Relaxed structures from a DFT study of the gas-phase abstraction Ru(PhEt)(chd) + OH → Ru(cyclo[C(CHCH3)CHCHCHCHCH])(chd) + H2O; PhEt: ethylbenzene, chd: 1,3-cyclohexadiene

They can include metastable forms and fragments. Learned potentials proposed many of the starting structures.

The reactants' complex (14 C, 19 H, 1 O and 1 Ru atoms, doublet), relaxed in ωB97X-D3(BJ):
35
pbc="F F F"
Ru 0.097 0.144 1.058
C 1.783 -1.786 -1.61
H 1.094 -1.858 -2.467
H 1.221 -2.037 -0.698
H 2.566 -2.548 -1.75
C 2.408 -0.396 -1.486
H 3.072 -0.377 -0.61
H 3.031 -0.189 -2.374
C 1.407 0.736 -1.348
C 1.537 1.691 -0.319
H 2.362 1.604 0.391
C 0.649 2.782 -0.24
H 0.767 3.511 0.567
C -0.339 2.959 -1.206
H -1.014 3.817 -1.153
C -0.458 2.03 -2.247
H -1.224 2.166 -3.015
C 0.393 0.93 -2.306
H 0.289 0.214 -3.127
C -1.772 0.689 1.802
H -1.951 1.701 2.179
C -1.923 0.38 0.421
H -2.205 1.14 -0.309
C -1.408 -0.902 0.052
H -1.297 -1.086 -1.023
C -1.705 -2.136 0.893
H -2.674 -2.57 0.589
H -0.942 -2.901 0.669
C -1.692 -1.789 2.396
H -2.7 -1.897 2.835
H -1.04 -2.486 2.947
C -1.198 -0.359 2.607
H -0.939 -0.094 3.639
O 1.893 -0.272 1.722
H 1.911 -0.812 2.519

The reactants' complex (14 C, 19 H, 1 O and 1 Ru atoms, doublet), relaxed in ωB97X-D3(BJ):
35
pbc="F F F"
Ru -1.018 0.573 0.122
C 1.088 -2.768 -2.753
H 2.168 -2.906 -2.58
H 0.971 -2.178 -3.675
H 0.641 -3.76 -2.926
C 0.419 -2.064 -1.567
H -0.66 -1.948 -1.75
H 0.527 -2.678 -0.658
C 1.02 -0.698 -1.312
C 2.201 -0.563 -0.557
H 2.638 -1.453 -0.093
C 2.824 0.673 -0.407
H 3.747 0.75 0.175
C 2.264 1.818 -0.986
H 2.744 2.792 -0.855
C 1.094 1.709 -1.734
H 0.658 2.593 -2.207
C 0.484 0.453 -1.924
H -0.387 0.358 -2.576
C 0.192 1.193 1.76
H 1.235 1.48 1.618
C -0.873 2.107 1.524
H -0.677 3.136 1.21
C -2.194 1.527 1.547
H -3.015 2.178 1.225
C -2.531 0.538 2.66
H -2.665 1.087 3.61
H -3.499 0.059 2.443
C -1.42 -0.524 2.789
H -1.089 -0.634 3.838
H -1.796 -1.513 2.479
C -0.229 -0.167 1.909
H 0.561 -0.926 1.862
O -2.249 -0.117 -1.234
H -3.176 -0.126 -0.977
